Relaxed surfaces of AgInTe2 (I-42d)

Miller indices refer to the conventional cell with roughly a = 6.5 Å, c = 12.8 Å. A slab's termination, or an adsorbate's site, needn't be the most stable one. Unless it was free, the lattice is the bulk crystal's, which may come from another functional.

A (101) slab (6 Ag, 6 In and 12 Te atoms), relaxed in r2SCAN with the first 12 atoms held:
24
Lattice="6.5214 0 0 -3.2607 7.1934 0 0 0 31.1292" pbc="T T F"
In 0 1.38 11.56
Te 1.63 6.397 12.303
Ag 3.261 4.237 13.013
Te 1.649 2.069 13.74
Ag 0 7.095 14.466
Te -1.63 4.936 15.176
In 0 2.759 15.919
Te 4.872 0.591 16.646
In 3.261 5.617 17.373
Te 1.63 3.44 18.116
Ag 3.261 1.281 18.826
Te -1.611 6.307 19.552
Te 1.154 4.954 7.575
Ag 3.171 6.449 8.34
Ag 2.894 3.501 9.047
Te 1.755 0.823 9.409
In 0.098 5.731 10.019
Te -1.606 3.602 10.86
Ag 0.165 4.289 20.367
Te 5.043 2.02 20.864
In 3.262 6.929 21.771
In 2.837 2.496 22.446
Te 1.539 4.912 22.7
Te 1.728 0.436 23.829

A (110) slab (6 Ag, 6 In and 12 Te atoms), relaxed in r2SCAN:
24
Lattice="7.8979 0 0 -2.5132 7.4874 0 0 0 25.9553" pbc="T T F"
Te 4.032 2.812 6.746
Te -1.246 6.582 7.224
In 3.659 0.391 7.869
Ag 6.223 3.894 7.929
Ag 2.988 3.494 9.197
Te 2.763 6.368 9.544
Te 0.204 2.786 9.603
In 5.366 7.456 9.553
Te 4.079 2.784 11.72
Ag 1.461 7.464 11.78
In -1.155 3.722 11.897
Te -1.184 6.546 11.873
In 2.794 3.722 14.058
Te 2.765 6.546 14.083
Te 0.13 2.784 14.235
Ag -2.488 7.464 14.176
Te 4.153 2.786 16.352
Te -1.186 6.368 16.412
In 1.417 7.456 16.402
Ag -0.961 3.494 16.759
Ag 2.274 3.894 18.027
In 7.608 0.391 18.086
Te 2.703 6.582 18.731
Te 0.083 2.812 19.21

A (102) slab (10 Ag, 10 In and 20 Te atoms), relaxed in r2SCAN:
40
Lattice="6.5214 0 0 0 18.2912 0 0 0 23.5711" pbc="T T F"
Te 1.578 13.774 6.794
Te 1.526 9.145 6.951
Te 1.722 18.248 7.041
Te 1.603 4.475 7.199
Ag 2.737 11.475 7.744
Ag 2.792 6.909 7.792
In 2.867 15.837 7.915
In 2.925 2.216 8.064
In 0.165 9.184 9.311
Te 5.033 11.501 9.33
Ag 0.431 13.626 9.3
Ag 0.22 18.127 9.407
In 0.031 4.663 9.534
Te 4.938 6.919 9.504
Te 5.05 15.885 9.605
Te 5.131 2.178 9.678
In 3.444 11.418 11.62
Ag 3.276 2.169 11.803
Te 1.744 4.534 11.786
Ag 3.276 6.899 11.768
Te 1.69 9.193 11.754
Te 1.736 13.68 11.786
Te 1.69 18.166 11.817
In 3.444 15.941 11.951
Te 5.131 6.891 13.893
In 0.031 4.406 14.037
Te 5.05 11.474 13.966
Te 4.938 2.149 14.067
Ag 0.22 9.232 14.164
Te 5.033 15.858 14.241
Ag 0.431 13.733 14.271
In 0.165 18.175 14.26
In 2.925 6.853 15.507
In 2.867 11.523 15.656
Ag 2.792 2.159 15.779
Ag 2.737 15.885 15.827
Te 1.603 4.593 16.372
Te 1.722 9.111 16.53
Te 1.526 18.214 16.62
Te 1.578 13.586 16.777
